Relaxed structures: W(110) on CaF2(111) (fluorite structure)

The metal film is strained to fit the substrate, and the learned potential PET-MAD placed it. DFT then relaxed the substrate's upper half and the film's two nearest planes, with the rest of the film rigid.

The substrate's slab alone (18 Ca and 36 F atoms), relaxed in r2SCAN+rVV10:
54
Lattice="5.7447 3.3167 0 -5.7447 9.9501 0 0 0 28.105" pbc="T T F"
F 0.005 2.212 5.5
F -1.91 5.528 5.5
F 1.919 5.528 5.5
F -3.825 8.845 5.5
F 0.004 8.845 5.5
F -1.91 12.162 5.5
Ca 0.001 4.42 6.313
Ca 3.831 4.42 6.313
Ca -1.914 7.737 6.313
Ca 1.916 7.737 6.313
Ca -3.829 11.054 6.313
Ca 0.001 11.054 6.313
F -1.913 3.316 7.116
F 1.917 3.316 7.116
F -3.827 6.633 7.116
F 0.002 6.633 7.116
F -5.742 9.95 7.116
F -1.912 9.95 7.116
F 1.915 1.105 8.659
F 0.001 4.422 8.659
F 3.83 4.422 8.659
F -1.914 7.739 8.659
F 1.915 7.739 8.659
F 0.001 11.056 8.659
Ca 0 0 9.454
Ca -1.915 3.317 9.454
Ca 1.915 3.317 9.454
Ca -3.83 6.633 9.454
Ca 0 6.633 9.454
Ca -1.915 9.95 9.454
F -0.002 2.211 10.243
F -1.92 5.529 10.244
F 1.919 5.525 10.242
F -3.827 8.849 10.239
F 0.006 8.845 10.237
F -1.915 12.159 10.245
F -1.913 3.325 11.791
F 1.911 3.314 11.788
F -3.837 6.65 11.793
F 0.007 6.633 11.779
F -5.744 9.948 11.784
F -1.904 9.944 11.793
Ca 0.002 2.211 12.576
Ca -1.918 5.524 12.577
Ca 1.915 5.526 12.576
Ca -3.833 8.838 12.571
Ca -0.005 8.846 12.572
Ca -1.912 12.16 12.579
F 1.916 1.105 13.368
F 0.003 4.425 13.383
F 3.837 4.428 13.37
F -1.905 7.725 13.35
F 1.901 7.74 13.369
F -0.007 11.066 13.396

The substrate's slab alone (18 Ca and 36 F atoms), relaxed in r2SCAN+rVV10:
54
Lattice="5.7447 3.3167 0 -5.7447 9.9501 0 0 0 28.105" pbc="T T F"
F 0.005 2.212 5.5
F -1.91 5.528 5.5
F 1.919 5.528 5.5
F -3.825 8.845 5.5
F 0.004 8.845 5.5
F -1.91 12.162 5.5
Ca 0.001 4.42 6.313
Ca 3.831 4.42 6.313
Ca -1.914 7.737 6.313
Ca 1.916 7.737 6.313
Ca -3.829 11.054 6.313
Ca 0.001 11.054 6.313
F -1.913 3.316 7.116
F 1.917 3.316 7.116
F -3.827 6.633 7.116
F 0.002 6.633 7.116
F -5.742 9.95 7.116
F -1.912 9.95 7.116
F 1.915 1.105 8.659
F 0.001 4.422 8.659
F 3.83 4.422 8.659
F -1.914 7.739 8.659
F 1.915 7.739 8.659
F 0.001 11.056 8.659
Ca 0 0 9.454
Ca -1.915 3.317 9.454
Ca 1.915 3.317 9.454
Ca -3.83 6.633 9.454
Ca 0 6.633 9.454
Ca -1.915 9.95 9.454
F 0 2.211 10.252
F 3.83 2.211 10.252
F -1.915 5.528 10.252
F 1.915 5.528 10.252
F -3.83 8.845 10.252
F 0 8.845 10.252
F 1.913 3.314 11.797
F -0.002 6.631 11.797
F 3.828 6.631 11.797
F -1.917 9.947 11.797
F 1.913 9.947 11.797
F -0.002 13.264 11.797
Ca -0.004 2.21 12.597
Ca 3.825 2.21 12.597
Ca -1.919 5.526 12.597
Ca 1.91 5.526 12.597
Ca -3.834 8.843 12.597
Ca -0.005 8.843 12.597
F 1.911 1.103 13.413
F -0.004 4.42 13.413
F 3.826 4.42 13.413
F -1.919 7.736 13.413
F 1.911 7.736 13.413
F -0.004 11.053 13.413

The strained film alone (44 W atoms), relaxed in r2SCAN+rVV10:
44
Lattice="5.7447 3.3167 0 -5.7447 9.9501 0 0 0 28.105" pbc="T T F"
W 1.849 1.62 15.677
W -0.763 2.524 15.677
W 3.415 3.731 15.677
W 0.804 4.635 15.677
W -1.807 5.54 15.677
W 2.371 6.746 15.677
W -0.24 7.65 15.677
W -2.852 8.555 15.677
W 1.326 9.761 15.677
W -1.285 10.665 15.677
W 0.282 12.776 15.677
W -0.24 1.015 17.865
W 1.327 3.125 17.865
W -1.285 4.03 17.865
W 2.893 5.236 17.865
W 0.282 6.141 17.865
W -2.329 7.045 17.865
W 1.849 8.251 17.865
W -0.763 9.156 17.865
W -3.374 10.06 17.865
W 0.804 11.266 17.865
W -1.807 12.171 17.865
W 1.848 1.617 20.125
W -0.763 2.522 20.125
W 3.415 3.728 20.125
W 0.804 4.632 20.125
W -1.808 5.537 20.125
W 2.37 6.743 20.125
W -0.241 7.647 20.125
W -2.852 8.552 20.125
W 1.326 9.758 20.125
W -1.285 10.663 20.125
W 0.281 12.773 20.125
W -0.241 1.014 22.36
W 1.326 3.125 22.36
W -1.285 4.029 22.36
W 2.893 5.235 22.36
W 0.281 6.14 22.36
W -2.33 7.044 22.36
W 1.848 8.251 22.36
W -0.763 9.155 22.36
W -3.374 10.06 22.36
W 0.804 11.266 22.36
W -1.807 12.17 22.36
